Relaxed structures from a DFT study of Cu at the coincidence interface of Ru(0001) with N-terminated TiN(111)

They can include metastable forms and reference structures, such as a clean host or a free molecule. Learned potentials proposed many of the starting structures, and made any amorphous part.

A slab (CuN52Ru95Ti39), relaxed in r2SCAN with the first 42 atoms held:
187
Lattice="10.8172 0 0 -5.4086 9.368 0 0 0 32.32" pbc="T T F"
Ti 9.144 0.447 12.426
Ti 2.055 4.119 12.426
Ti -0.004 6.265 12.419
Ti 2.906 6.959 12.419
Ti -2.037 8.423 12.426
Ti 0.85 9.132 12.419
Ti 4.148 1.972 12.506
Ti 7.049 2.635 12.461
Ti -0.861 3.333 12.506
Ti 4.997 4.84 12.461
Ti -2.885 5.514 12.461
Ti 5.874 7.683 12.506
Ti 1.251 1.207 12.551
N 6.66 4.33 13.327
N 5.814 1.442 13.391
N 8.689 2.129 13.389
N 3.739 3.672 13.389
N -1.234 5.041 13.391
N 4.582 6.506 13.391
N -3.267 7.187 13.389
N 2.965 0.698 13.546
N 0.834 2.946 13.546
N 1.654 5.78 13.539
N -0.399 7.939 13.539
N 2.498 8.637 13.539
N 5.362 9.345 13.546
Ru 1.289 4.349 15.199
Ru -1.455 8.971 15.199
Ru 3.919 9.037 15.199
Ru 2.671 1.917 15.264
Ru 5.382 1.933 15.306
Ru 8.087 2.047 15.318
Ru -0.074 2.081 15.264
Ru 3.969 4.234 15.318
Ru 6.66 4.33 15.319
Ru -1.444 4.422 15.306
Ru 2.573 6.64 15.287
Ru 5.222 6.634 15.306
Ru -2.895 6.707 15.318
Ru -0.114 6.713 15.287
Ru -4.252 8.99 15.264
Ru 1.293 9.004 15.287
N 0.006 0.008 6.517
N 2.911 0.729 6.516
N 5.824 1.448 6.505
N 8.743 2.166 6.507
N 0.835 2.884 6.516
N 3.743 3.607 6.507
N 6.659 4.33 6.498
N -1.245 5.047 6.505
N 1.667 5.767 6.502
N 4.581 6.494 6.505
N -3.326 7.216 6.507
N -0.417 7.935 6.502
N 2.502 8.655 6.502
Ti 1.25 7.452 7.243
Ti 4.575 0.246 7.26
Ti 7.489 0.969 7.253
Ti -0.415 1.687 7.272
Ti 2.499 2.409 7.272
Ti 5.41 3.131 7.252
Ti 8.322 3.848 7.252
Ti 0.421 4.567 7.259
Ti 3.334 5.292 7.253
Ti 6.245 6.01 7.252
Ti -1.662 6.728 7.252
Ti 4.164 8.176 7.26
Ti -3.741 8.893 7.272
N 9.162 0.487 8.802
N 1.251 1.207 8.824
N 4.157 1.929 8.804
N 7.077 2.651 8.793
N -0.827 3.363 8.804
N 2.08 4.084 8.802
N 4.997 4.807 8.793
N -2.913 5.531 8.793
N 0.001 6.249 8.787
N 2.918 6.971 8.787
N 5.832 7.698 8.804
N -2.081 8.418 8.802
N 0.834 9.136 8.787
Ti 0.008 0.006 9.946
Ti 2.912 0.732 9.946
Ti 5.809 1.436 9.915
Ti 8.737 2.156 9.916
Ti 0.833 2.884 9.945
Ti 3.74 3.618 9.917
Ti 6.659 4.33 9.887
Ti -1.226 5.039 9.916
Ti 1.672 5.784 9.904
Ti 4.578 6.514 9.916
Ti -3.314 7.215 9.917
Ti -0.405 7.921 9.904
Ti 2.486 8.652 9.905
N 4.578 0.24 11.142
N 7.492 0.962 11.126
N 5.406 3.124 11.11
N 8.33 3.848 11.11
N 0.425 4.571 11.142
N 3.326 5.293 11.126
N 6.242 6.018 11.11
N -1.657 6.735 11.126
N 1.251 7.452 11.138
N 4.159 8.178 11.142
N -0.404 1.688 11.176
N 2.495 2.399 11.176
N -3.747 8.902 11.176
Ru -0.106 0.437 17.337
Ru 2.594 0.418 17.336
Ru 5.295 0.413 17.344
Ru 8.016 0.429 17.335
Ru 1.261 2.766 17.336
Ru -0.087 5.107 17.348
Ru 2.603 5.103 17.338
Ru -1.46 7.456 17.336
Ru 1.249 7.454 17.335
Ru 3.948 7.468 17.347
Ru -1.436 2.777 17.363
Ru 3.951 2.751 17.363
Ru 6.664 2.775 17.38
Ru -2.814 5.112 17.372
Ru 5.308 5.102 17.371
Ru -4.174 7.464 17.365
Ru -0.097 1.992 19.491
Ru 2.603 1.98 19.49
Ru 5.314 1.983 19.482
Ru 8.015 1.993 19.482
Ru -1.455 4.337 19.495
Ru 1.256 4.327 19.472
Ru 3.958 4.322 19.497
Ru 6.659 4.329 19.493
Ru -2.813 6.673 19.484
Ru -0.106 6.671 19.466
Ru 2.603 6.668 19.466
Ru 5.299 6.667 19.483
Ru -4.165 9.014 19.491
Ru -1.46 9.008 19.471
Ru 1.252 9.016 19.477
Ru 3.953 9.018 19.471
Ru -0.108 0.427 21.643
Ru 2.605 0.428 21.642
Ru 5.301 0.424 21.634
Ru 8.012 0.424 21.63
Ru -1.452 2.767 21.633
Ru 1.248 2.77 21.636
Ru 3.95 2.764 21.632
Ru 6.658 2.767 21.642
Ru -2.809 5.115 21.637
Ru -0.103 5.112 21.639
Ru 2.599 5.111 21.635
Ru 5.305 5.114 21.637
Ru -4.162 7.451 21.637
Ru -1.454 7.456 21.629
Ru 1.248 7.455 21.629
Ru 3.95 7.454 21.633
Ru 5.322 1.996 23.743
Ru 7.992 1.997 23.743
Ru 6.655 4.309 23.746
Ru -0.098 1.988 23.774
Ru 2.591 1.987 23.775
Ru -1.46 4.328 23.77
Ru 1.246 4.331 23.764
Ru 3.953 4.327 23.77
Ru -2.806 6.679 23.772
Ru -0.103 6.671 23.765
Ru 2.597 6.671 23.765
Ru 5.299 6.679 23.773
Ru -4.162 9.014 23.761
Ru -1.462 9.007 23.771
Ru 1.247 9.017 23.767
Ru 3.953 9.008 23.771
Ru -0.095 0.422 25.814
Ru 2.588 0.421 25.816
Ru 5.293 0.426 25.805
Ru 8.019 0.425 25.805
Ru -1.45 2.757 25.805
Ru 1.247 2.771 25.813
Ru 3.945 2.756 25.805
Ru -2.816 5.125 25.804
Ru -0.094 5.12 25.817
Ru 2.587 5.116 25.814
Ru 5.311 5.121 25.804
Ru 1.246 7.441 25.814
Ru -4.161 7.464 25.812
Ru -1.452 7.453 25.81
Ru 3.947 7.451 25.811
Cu 6.657 2.768 25.913
